Relaxed crystal structures

SrHf2CoP4 (P-6m2), relaxed in r2SCAN:
{"group": "P-6m2", "cell": {"a": 3.78, "c": 12.11}, "sites": [["Sr", "1a", 0, 0, 0], ["Hf", "2h", "1/3", "2/3", 0.2885], ["Co", "1f", "2/3", "1/3", 0.5], ["P", "2g", 0, 0, 0.4085], ["P", "2i", "2/3", "1/3", 0.1688]]}

SrHf2CoP4 (Cmcm), relaxed in r2SCAN:
{"group": "Cmcm", "cell": {"a": 3.767, "b": 12.952, "c": 12.898}, "sites": [["Sr", "4c", 0, 0.1063, 0.25], ["Hf", "8f", 0, 0.3675, 0.0571], ["Co", "4c", 0, 0.8374, 0.25], ["P", "8f", 0, 0.2634, 0.6136], ["P", "4c", 0, 0.429, 0.25], ["P", "4a", 0, 0, 0]]}

SrHf2CoP4 (P21/m), relaxed in r2SCAN:
{"group": "P2_1/m", "cell": {"a": 6.507, "b": 3.771, "c": 13.007, "beta": 97.81}, "sites": [["Sr", "2e", 0.7499, 0.25, 0.499], ["Hf", "2e", 0.35, 0.25, 0.2246], ["Hf", "2e", 0.8362, 0.75, 0.2297], ["Co", "2e", 0.9592, 0.25, 0.0657], ["P", "2e", 0.1306, 0.75, 0.1023], ["P", "2e", 0.6452, 0.25, 0.1122], ["P", "2e", 0.0463, 0.25, 0.3429], ["P", "2e", 0.5334, 0.75, 0.3391]]}

SrHf2CoP4 (P2/m), relaxed in r2SCAN:
{"group": "P2/m", "cell": {"a": 6.544, "b": 3.758, "c": 13.008, "beta": 100.35}, "sites": [["Sr", "1c", 0, 0, 0.5], ["Sr", "1h", 0.5, 0.5, 0.5], ["Hf", "2m", 0.5587, 0, 0.2221], ["Hf", "2n", 0.0695, 0.5, 0.2291], ["Co", "2m", 0.1788, 0, 0.0646], ["P", "2n", 0.3478, 0.5, 0.1049], ["P", "2m", 0.868, 0, 0.1047], ["P", "2m", 0.2785, 0, 0.343], ["P", "2n", 0.7709, 0.5, 0.3369]]}

SrHf2CoP4 (Cmmm), relaxed in r2SCAN:
{"group": "Cmmm", "cell": {"a": 13.318, "b": 12.569, "c": 3.779}, "sites": [["Sr", "4h", 0.3616, 0, 0.5], ["Hf", "8p", 0.1258, 0.2, 0], ["Co", "4h", 0.1012, 0, 0.5], ["P", "4j", 0, 0.1338, 0.5], ["P", "4g", 0.1837, 0, 0], ["P", "4i", 0, 0.3576, 0], ["P", "4f", 0.25, 0.25, 0.5]]}

SrHf2CoP4 (R-3m), relaxed in r2SCAN:
{"group": "R-3m", "cell": {"a": 3.772, "c": 74.758}, "sites": [["Sr", "6c", 0, 0, 0.4189], ["Hf", "6c", 0, 0, 0.0395], ["Hf", "6c", 0, 0, 0.7992], ["Co", "6c", 0, 0, 0.6777], ["P", "6c", 0, 0, 0.3514], ["P", "6c", 0, 0, 0.7255], ["P", "6c", 0, 0, 0.1135], ["P", "6c", 0, 0, 0.4858]]}

SrHf2CoP4 (Cmmm), relaxed in r2SCAN:
{"group": "Cmmm", "cell": {"a": 7.36, "b": 10.575, "c": 3.748}, "sites": [["Sr", "2a", 0, 0, 0], ["Co", "2b", 0.5, 0, 0], ["Hf", "4f", 0.25, 0.25, 0.5], ["P", "4h", 0.3058, 0, 0.5], ["P", "4i", 0, 0.2747, 0]]}

SrHf2CoP4 (P21/m), relaxed in r2SCAN:
{"group": "P2_1/m", "cell": {"a": 6.682, "b": 3.721, "c": 12.16, "beta": 93.73}, "sites": [["Sr", "2e", 0.2479, 0.25, 0.0012], ["Hf", "2e", 0.548, 0.25, 0.7108], ["Hf", "2e", 0.9339, 0.25, 0.2835], ["Co", "2e", 0.6388, 0.25, 0.4711], ["P", "2e", 0.2014, 0.25, 0.5943], ["P", "2e", 0.3032, 0.25, 0.4179], ["P", "2e", 0.597, 0.25, 0.1653], ["P", "2e", 0.8981, 0.25, 0.8296]]}

SrHf2CoP4 (P3m1), relaxed in r2SCAN:
{"group": "P3m1", "cell": {"a": 3.77, "c": 25.128}, "sites": [["Co", "1a", 0, 0, 0.032], ["Co", "1b", "1/3", "2/3", 0.9663], ["P", "1b", "1/3", "2/3", 0.0528], ["Hf", "1c", "2/3", "1/3", 0.1137], ["P", "1a", 0, 0, 0.1778], ["Hf", "1c", "2/3", "1/3", 0.2427], ["P", "1b", "1/3", "2/3", 0.298], ["P", "1b", "1/3", "2/3", 0.3843], ["Hf", "1c", "2/3", "1/3", 0.4428], ["P", "1a", 0, 0, 0.4999], ["Sr", "1b", "1/3", "2/3", 0.582], ["P", "1c", "2/3", "1/3", 0.6619], ["Hf", "1a", 0, 0, 0.7207], ["P", "1b", "1/3", "2/3", 0.7794], ["Sr", "1c", "2/3", "1/3", 0.8592], ["P", "1a", 0, 0, 0.9458]]}

SrHf2CoP4 (C2/m), relaxed in r2SCAN:
{"group": "C2/m", "cell": {"a": 6.567, "b": 3.789, "c": 23.971, "beta": 91.69}, "sites": [["Co", "4i", 0.3371, 0, 0.0346], ["P", "4i", 0.6727, 0, 0.0562], ["Hf", "4i", 0.0136, 0, 0.1226], ["P", "4i", 0.3529, 0, 0.183], ["Sr", "4i", 0.6953, 0, 0.2662], ["P", "4i", 0.0374, 0, 0.3531], ["Hf", "4i", 0.3754, 0, 0.4127], ["P", "4i", 0.7121, 0, 0.4771]]}

SrHf2CoP4 (R3m), relaxed in r2SCAN:
{"group": "R3m", "cell": {"a": 3.782, "c": 74.545}, "sites": [["Sr", "3a", 0, 0, 0.1538], ["Sr", "3a", 0, 0, 0.9145], ["Hf", "3a", 0, 0, 0.3728], ["Hf", "3a", 0, 0, 0.7735], ["Hf", "3a", 0, 0, 0.5341], ["Hf", "3a", 0, 0, 0.2944], ["Co", "3a", 0, 0, 0.0119], ["Co", "3a", 0, 0, 0.6562], ["P", "3a", 0, 0, 0.6853], ["P", "3a", 0, 0, 0.0585], ["P", "3a", 0, 0, 0.0873], ["P", "3a", 0, 0, 0.4596], ["P", "3a", 0, 0, 0.8475], ["P", "3a", 0, 0, 0.2204], ["P", "3a", 0, 0, 0.6084], ["P", "3a", 0, 0, 0.9826]]}

SrHf2CoP4 (C2/m), relaxed in r2SCAN:
{"group": "C2/m", "cell": {"a": 12.806, "b": 3.765, "c": 14.432, "beta": 115.83}, "sites": [["Sr", "4i", 0.8214, 0, 0.1784], ["Hf", "2a", 0, 0, 0], ["Hf", "2d", 0, 0.5, 0.5], ["Hf", "4i", 0.1696, 0, 0.3792], ["Co", "4i", 0.5534, 0, 0.1911], ["P", "4i", 0.1467, 0, 0.1929], ["P", "4i", 0.3895, 0, 0.0477], ["P", "4i", 0.5122, 0, 0.3264], ["P", "4i", 0.8356, 0, 0.4379]]}

SrHf2CoP4 (C2/m), relaxed in r2SCAN:
{"group": "C2/m", "cell": {"a": 12.758, "b": 3.766, "c": 25.96, "beta": 91.17}, "sites": [["Sr", "4i", 0.7421, 0, 0.0952], ["Sr", "4i", 0.2801, 0, 0.2768], ["Hf", "2a", 0, 0, 0], ["Hf", "2d", 0, 0.5, 0.5], ["Hf", "4i", 0.0087, 0, 0.1912], ["Hf", "4i", 0.0359, 0, 0.3789], ["Hf", "4i", 0.7665, 0, 0.4365], ["Co", "4i", 0.4658, 0, 0.0944], ["Co", "4i", 0.5547, 0, 0.2862], ["P", "4i", 0.3662, 0, 0.0245], ["P", "4i", 0.0543, 0, 0.0953], ["P", "4i", 0.374, 0, 0.1648], ["P", "4i", 0.6439, 0, 0.2136], ["P", "4i", 0.9618, 0, 0.2875], ["P", "4i", 0.6672, 0, 0.3521], ["P", "4i", 0.4011, 0, 0.4097], ["P", "4i", 0.1348, 0, 0.471]]}

SrHf2CoP4 (P63mc), relaxed in r2SCAN:
{"group": "P6_3mc", "cell": {"a": 3.781, "c": 49.746}, "sites": [["Sr", "2b", "1/3", "2/3", 0.2307], ["Sr", "2b", "2/3", "1/3", 0.3715], ["Hf", "2b", "2/3", "1/3", 0.0587], ["Hf", "2b", "2/3", "1/3", 0.1604], ["Hf", "2a", 0, 0, 0.3009], ["Hf", "2b", "1/3", "2/3", 0.4412], ["Co", "2b", "1/3", "2/3", 0.0173], ["Co", "2a", 0, 0, 0.984], ["P", "2a", 0, 0, 0.0275], ["P", "2b", "1/3", "2/3", 0.0873], ["P", "2b", "1/3", "2/3", 0.1307], ["P", "2a", 0, 0, 0.1892], ["P", "2b", "2/3", "1/3", 0.271], ["P", "2b", "1/3", "2/3", 0.3303], ["P", "2a", 0, 0, 0.4122], ["P", "2b", "2/3", "1/3", 0.4734]]}

SrHf2CoP4 (P21/m), relaxed in r2SCAN:
{"group": "P2_1/m", "cell": {"a": 9.939, "b": 3.745, "c": 16.378, "beta": 100.92}, "sites": [["Sr", "2e", 0.0768, 0.25, 0.2346], ["Sr", "2e", 0.8539, 0.25, 0.5438], ["Hf", "2e", 0.2525, 0.25, 0.6714], ["Hf", "2e", 0.4617, 0.25, 0.3954], ["Hf", "2e", 0.5752, 0.25, 0.8073], ["Hf", "2e", 0.7624, 0.25, 0.0203], ["Co", "2e", 0.0607, 0.25, 0.0445], ["Co", "2e", 0.469, 0.25, 0.0501], ["P", "2e", 0.0155, 0.25, 0.9114], ["P", "2e", 0.1982, 0.25, 0.8475], ["P", "2e", 0.2761, 0.25, 0.1027], ["P", "2e", 0.3642, 0.25, 0.5381], ["P", "2e", 0.4157, 0.25, 0.9169], ["P", "2e", 0.5823, 0.25, 0.2656], ["P", "2e", 0.7025, 0.25, 0.6813], ["P", "2e", 0.9262, 0.25, 0.3753]]}

SrHf2CoP4 (R3m), relaxed in r2SCAN+rVV10:
{"group": "R3m", "cell": {"a": 3.767, "c": 74.42}, "sites": [["Sr", "3a", 0, 0, 0.1538], ["Sr", "3a", 0, 0, 0.9145], ["Hf", "3a", 0, 0, 0.3727], ["Hf", "3a", 0, 0, 0.7736], ["Hf", "3a", 0, 0, 0.5341], ["Hf", "3a", 0, 0, 0.2943], ["Co", "3a", 0, 0, 0.0118], ["Co", "3a", 0, 0, 0.6561], ["P", "3a", 0, 0, 0.6852], ["P", "3a", 0, 0, 0.0585], ["P", "3a", 0, 0, 0.0873], ["P", "3a", 0, 0, 0.4597], ["P", "3a", 0, 0, 0.8475], ["P", "3a", 0, 0, 0.2204], ["P", "3a", 0, 0, 0.6083], ["P", "3a", 0, 0, 0.9825]]}

SrHf2CoP4 (P21/m), relaxed in r2SCAN+rVV10:
{"group": "P2_1/m", "cell": {"a": 9.908, "b": 3.733, "c": 16.311, "beta": 100.85}, "sites": [["Sr", "2e", 0.0768, 0.25, 0.2348], ["Sr", "2e", 0.8538, 0.25, 0.5436], ["Hf", "2e", 0.2518, 0.25, 0.672], ["Hf", "2e", 0.4619, 0.25, 0.3955], ["Hf", "2e", 0.5755, 0.25, 0.8072], ["Hf", "2e", 0.7624, 0.25, 0.0206], ["Co", "2e", 0.0606, 0.25, 0.0444], ["Co", "2e", 0.4691, 0.25, 0.0503], ["P", "2e", 0.0151, 0.25, 0.9108], ["P", "2e", 0.1979, 0.25, 0.8464], ["P", "2e", 0.2758, 0.25, 0.1029], ["P", "2e", 0.3638, 0.25, 0.5381], ["P", "2e", 0.4152, 0.25, 0.9167], ["P", "2e", 0.5827, 0.25, 0.2652], ["P", "2e", 0.7029, 0.25, 0.6812], ["P", "2e", 0.9269, 0.25, 0.3755]]}
